Relaxed point defects in ZrN4Si2 (P-3m1)

Each is one defect in a periodic cell, named by the atoms that it adds and removes. Nearby atoms may have rearranged, and its site needn't be the most stable one. Unless it was free, the lattice is the bulk crystal's, which may come from another functional.

One N vacancy (N47Si24Zr12), relaxed in r2SCAN:
83
Lattice="9.1337 5.2733 0 -18.2673 0 0 3.0446 5.2733 9.8299" pbc="T T T"
Zr -12.186 0.007 0.002
Zr -6.082 0.007 0.002
Zr -13.69 2.639 0.002
Zr -10.659 2.627 0.002
Zr -7.609 2.627 0.002
Zr -4.577 2.64 0.002
N -9.134 1.749 1.234
N -15.262 1.766 1.223
N -12.178 1.758 1.244
N -6.089 1.758 1.244
N -3.006 1.766 1.224
N -10.63 4.424 1.223
N -7.638 4.424 1.224
N -4.574 4.399 1.234
N -1.51 4.357 1.223
N 1.51 4.357 1.224
N 4.574 4.399 1.234
Si 0 1.758 2.847
Si -15.228 1.762 2.963
Si -12.178 1.758 2.984
Si -9.134 1.752 2.972
Si -6.089 1.758 2.984
Si -3.039 1.762 2.963
Si -10.65 4.397 2.963
Si -7.618 4.397 2.963
Si -4.572 4.397 2.972
Si -1.523 4.388 2.963
Si 1.523 4.387 2.963
Si 4.572 4.397 2.972
N -12.172 3.519 3.427
N -9.134 3.511 3.426
N -6.095 3.519 3.427
N -3.048 3.518 3.426
N 0 3.507 3.406
N 3.048 3.518 3.426
N -1.523 6.145 3.427
N 1.523 6.145 3.427
N -7.618 6.156 3.406
N -4.573 6.156 3.427
N 4.573 6.156 3.427
N 7.619 6.156 3.406
N -13.698 4.394 6.381
N -10.652 4.393 6.389
N -7.61 4.397 6.382
N -4.568 4.397 6.381
N -1.526 4.392 6.389
N 1.519 4.394 6.382
N -9.134 7.031 6.39
N -6.09 7.036 6.389
N -3.045 7.031 6.383
N -0.002 7.029 6.381
N 3.045 7.031 6.377
N 6.091 7.029 6.382
Si -10.651 6.152 6.847
Si -7.614 6.157 6.847
Si -4.567 6.156 6.847
Si -1.526 6.151 6.847
Si 1.522 6.152 6.835
Si 4.568 6.152 6.835
Si -6.089 8.793 6.827
Si -3.041 8.787 6.847
Si 0.004 8.787 6.827
Si 3.044 8.79 6.835
Si 6.086 8.786 6.827
Si 9.131 8.785 6.847
N -10.649 6.145 8.585
N -1.53 6.146 8.584
N -7.609 6.162 8.585
N -4.568 6.162 8.584
N 1.521 6.151 8.577
N 4.568 6.151 8.577
N -6.089 8.821 8.577
N -3.035 8.785 8.584
N 0.028 8.772 8.577
N 3.045 8.791 8.577
N 6.061 8.773 8.577
N 9.124 8.786 8.585
Zr -12.184 5.277 9.821
Zr 0.006 5.277 9.821
Zr 1.492 7.928 9.767
Zr 4.597 7.927 9.767
Zr -6.089 10.512 9.767
Zr 3.044 10.54 9.821
